Relaxed point defects in Sc6WO12 (R-3)

Each is one defect in a periodic cell, named by the atoms that it adds and removes. Nearby atoms may have rearranged, and its site needn't be the most stable one. Unless it was free, the lattice is the bulk crystal's, which may come from another functional.

Mn in place of one Sc atom (MnO72Sc35W6, charge -2, atomic moments summing to 3.8 μB), relaxed in HSE06:
114
Lattice="0 -10.6712 -2.9095 -9.2415 -5.3356 2.9095 -9.2415 0 -8.7285" pbc="T T T"
O -10.834 -10.525 -10.605
O -12.749 -11.823 -9.278
O -8.472 -7.073 -9.249
Sc -10.08 -3.346 -8.974
Sc -14.697 -11.304 -8.95
Sc -10.601 -7.1 -8.949
Sc -11.43 -10.394 -8.481
Sc -7.994 -8.938 -8.462
O -10.346 -12.22 -8.203
O -16.597 -10.871 -8.17
O -7.345 -10.859 -8.201
O -10.028 -8.962 -8.237
O -11.951 -2.87 -8.203
O -17.546 -14.714 -7.675
O -13.275 -9.566 -7.714
O -6.216 -7.841 -7.676
O -15.529 -7.747 -7.709
O -12.793 -6.689 -7.722
O -8.57 -1.458 -7.7
O -14.803 -14.632 -6.883
O -12.264 -13.54 -6.854
O -14.509 -11.887 -6.858
O -10.155 -6.517 -6.914
O -7.62 -5.533 -6.862
O -9.82 -3.788 -6.843
O -8.449 -12.406 -6.356
O -11.228 -10.575 -6.379
O -17.365 -9.128 -6.357
O -13.065 -4.406 -6.366
O -6.489 -2.462 -6.369
O -8.121 -9.12 -6.344
Sc -10.532 -12.416 -6.087
Sc -16.347 -10.937 -6.051
Sc -7.105 -10.903 -6.072
Sc -15.141 -4.385 -6.068
Sc -11.686 -2.936 -6.067
Mn -10.115 -8.784 -6.034
Sc -5.949 -4.398 -6.049
W -13.869 -13.342 -5.81
W -9.239 -5.35 -5.827
Sc -13.022 -9.993 -5.608
Sc -3.775 -9.993 -5.572
Sc -15.996 -7.743 -5.615
Sc -6.793 -7.74 -5.576
Sc -12.544 -6.287 -5.627
Sc -8.394 -2.026 -5.603
O -14.987 -9.551 -5.288
O -5.735 -9.545 -5.277
O -11.992 -8.207 -5.293
O -14.629 -6.264 -5.313
O -5.409 -6.268 -5.271
O -13.239 -14.834 -4.77
O -10.822 -5.13 -4.777
O -8.222 -4.013 -4.793
O -12.942 -12.079 -4.739
O -8.569 -6.726 -4.723
O -10.193 -11.956 -3.97
O -7.65 -10.867 -3.951
O -5.256 -1.195 -3.961
O -9.873 -9.176 -3.889
O -5.567 -3.957 -3.947
O -12.749 -6.441 -3.465
O -13.089 -9.742 -3.438
O -3.846 -9.745 -3.437
O -6.525 -7.817 -3.434
O -3.515 -6.464 -3.429
Sc -11.729 -8.246 -3.183
Sc -14.713 -5.995 -3.166
Sc -10.085 -14.008 -3.147
Sc -5.932 -9.74 -3.117
Sc -2.474 -8.27 -3.124
Sc -5.479 -6.021 -3.119
W -9.251 -10.666 -2.916
W -4.618 -2.662 -2.914
Sc -6.783 -13.073 -2.655
Sc -12.578 -11.603 -2.654
Sc -3.322 -11.623 -2.669
Sc -8.409 -7.334 -2.666
Sc -11.404 -5.06 -2.679
Sc -2.133 -5.08 -2.671
Sc -7.927 -3.604 -2.686
O -11.974 -13.529 -2.375
O -5.4 -11.609 -2.374
O -10.371 -6.866 -2.384
O -1.117 -6.889 -2.37
O -7.351 -5.526 -2.369
O -10.01 -3.608 -2.376
O -8.288 -9.394 -1.851
O -3.952 -4.116 -1.869
O -6.196 -2.491 -1.853
O -3.651 -1.374 -1.867
O -8.612 -12.145 -1.846
O -10.84 -10.525 -1.848
O -9.894 -14.538 -1.053
O -12.274 -8.176 -1.068
O -0.934 -1.292 -1.065
O -5.674 -9.325 -1.031
O -2.981 -8.248 -1.047
O -5.246 -6.438 -1.028
O -8.477 -7.062 -0.556
O -1.87 -5.134 -0.555
O -6.517 -13.137 -0.524
O -11.139 -5.136 -0.538
O -8.124 -3.784 -0.535
Sc -10.546 -7.069 -0.245
Sc -7.065 -5.617 -0.226
W -9.238 -16.001 0.001
W -4.625 -8.004 -0.009
Sc -7.897 -8.929 0.221
Sc -3.769 -4.698 0.218
Sc -8.392 -12.657 0.255
O -10.014 -8.931 0.516
O -5.725 -4.191 0.542
O -7.65 -5.472 1.852
